Relaxed structures: I-42m Cu2ZnSiTe4(001) on F-43m InP(100)

1 cell of Cu2ZnSiTe4(001) on 2 of InP(100), with [100] along [001]; the film is strained by −1.1% and −1.1% in the plane and +1.4% along its normal. The learned potential PET-MAD placed the film on the substrate, for up to three pairs of terminations. DFT then relaxed up to 6 Å on each side of the interface, with the rest of the substrate held and the rest of the film rigid, and the same atoms of each slab alone.

The interface (8 Cu, 16 In, 16 P, 4 Si, 16 Te and 4 Zn atoms), relaxed in r2SCAN+rVV10:
64
Lattice="4.162 4.162 0 -4.162 4.162 0 0 0 60.48" pbc="T T F"
In -0.001 0.005 7.679
P 0.001 2.387 7.886
P 0.001 5.946 7.884
In -2.08 6.242 9.439
In 2.078 6.242 9.44
P -2.088 4.161 10.927
P 2.088 4.16 10.928
In 0 0 12.391
In 0 4.162 12.391
P 0 2.081 13.862
P 0 6.243 13.862
In -2.081 2.081 15.334
In 2.081 2.081 15.334
P -2.081 4.162 16.805
P 2.081 4.162 16.805
In 0 0 18.277
In 0 4.162 18.277
P 0 2.081 19.748
P 0 6.243 19.748
In -2.081 2.081 21.22
In 2.081 2.081 21.22
P -2.081 4.162 22.691
P 2.081 4.162 22.691
In 0 0 24.163
In 0 4.162 24.163
P -0.013 2.087 25.63
P 0.013 6.237 25.631
In -2.081 2.08 27.124
In 2.081 2.081 27.071
P 2.264 4.132 28.59
P -2.263 4.191 28.59
In 0 4.161 29.607
Cu 0.001 8.322 29.783
Te -0.044 1.963 31.526
Te 0.042 6.358 31.527
Zn -2.083 6.24 33.089
Si 2.08 6.241 33.055
Te -2.082 4.091 34.627
Te 2.076 4.228 34.626
Cu -0.003 4.161 36.068
Cu 4.157 4.158 36.068
Te 0.066 2.08 37.516
Te -0.059 6.239 37.52
Si -2.078 6.239 39.069
Zn 2.086 6.237 39.072
Te 2.079 4.093 40.622
Te -2.086 4.22 40.62
Cu -0.005 4.158 42.072
Cu 4.159 4.161 42.072
Te -0.059 2.077 43.524
Te 0.066 6.242 43.52
Zn -2.076 6.237 45.076
Si 2.084 6.239 45.073
Te -2.083 4.094 46.626
Te 2.076 4.22 46.624
Cu -0.003 4.161 48.076
Cu 4.157 4.158 48.076
Te 0.048 2.097 49.526
Te -0.044 6.223 49.528
Si -2.081 6.239 51.064
Zn 2.084 6.238 51.149
Te 2.372 4.038 52.659
Te -2.376 4.275 52.659
Cu -0.003 4.159 52.815

The strained slab of I-42m Cu2ZnSiTe4(001) alone (8 Cu, 4 Si, 16 Te and 4 Zn atoms), relaxed in r2SCAN+rVV10:
32
Lattice="4.162 4.162 0 -4.162 4.162 0 0 0 34.56" pbc="T T F"
Cu 4.147 4.153 6.508
Te -0.115 2.361 6.688
Te 0.114 5.947 6.69
Zn -2.082 6.236 8.217
Si 2.081 6.237 8.298
Te -2.101 4.11 9.835
Te 2.096 4.202 9.834
Cu -0.002 4.155 11.277
Cu -0.004 8.314 11.277
Te 0.067 2.074 12.724
Te -0.058 6.233 12.728
Si -2.077 6.232 14.277
Zn 2.087 6.23 14.28
Te 2.08 4.087 15.831
Te -2.085 4.214 15.829
Cu -0.004 4.152 17.281
Cu -0.002 8.317 17.281
Te -0.058 2.071 18.732
Te 0.067 6.236 18.729
Zn -2.075 6.23 20.285
Si 2.085 6.232 20.281
Te -2.082 4.087 21.835
Te 2.077 4.214 21.833
Cu -0.002 4.155 23.285
Cu -0.004 8.314 23.285
Te 0.049 2.09 24.734
Te -0.043 6.217 24.737
Si -2.08 6.233 26.273
Zn 2.085 6.231 26.357
Te 2.373 4.032 27.868
Te -2.375 4.269 27.868
Cu -0.002 4.152 28.024

The interface (8 Cu, 16 In, 16 P, 4 Si, 16 Te and 4 Zn atoms), relaxed in r2SCAN+rVV10:
64
Lattice="4.162 4.162 0 -4.162 4.162 0 0 0 60.48" pbc="T T F"
P 0.004 6.188 6.684
In -1.606 6.25 8.507
In 1.603 6.253 8.517
P -2.086 4.17 9.918
P 2.081 4.167 9.915
In -0.003 0.025 11.413
In -0.002 4.137 11.409
P 0 2.081 12.878
P 0 6.243 12.878
In -2.081 2.081 14.349
In 2.081 2.081 14.349
P -2.081 4.162 15.821
P 2.081 4.162 15.821
In 0 0 17.292
In 0 4.162 17.292
P 0 2.081 18.764
P 0 6.243 18.764
In -2.081 2.081 20.235
In 2.081 2.081 20.235
P -2.081 4.162 21.707
P 2.081 4.162 21.707
In 0 0 23.178
In 0 4.162 23.178
P 0 2.081 24.65
P 0 6.243 24.65
In 2.065 2.069 26.098
In -2.065 2.083 26.155
P 2.044 4.119 27.588
P -2.109 4.196 27.604
In -0.035 4.332 29.101
In -0.053 7.988 29.074
P -0.694 1.999 30.326
Cu 1.217 6.204 30.505
Te 0.2 0.966 32.479
Te 0.423 5.038 32.59
Zn -1.738 5.563 33.981
Si 2.377 5.446 34.104
Te -1.78 3.362 35.588
Te 2.417 3.427 35.648
Cu 0.32 3.345 37.065
Cu 0.319 7.504 37.065
Te 0.389 1.264 38.513
Te 0.264 5.423 38.516
Si -1.755 5.423 40.065
Zn 2.409 5.421 40.069
Te 2.402 3.278 41.619
Te -1.763 3.404 41.617
Cu 0.318 3.342 43.069
Cu 0.32 7.507 43.069
Te 0.264 1.261 44.52
Te 0.39 5.426 44.517
Zn -1.752 5.421 46.073
Si 2.407 5.423 46.069
Te -1.76 3.278 47.623
Te 2.399 3.404 47.621
Cu 0.32 3.345 49.073
Cu 0.319 7.504 49.073
Te 0.371 1.281 50.523
Te 0.279 5.407 50.525
Si -1.758 5.423 52.061
Zn 2.407 5.422 52.145
Te 2.696 3.223 53.656
Te -2.053 3.459 53.656
Cu 0.32 3.343 53.812
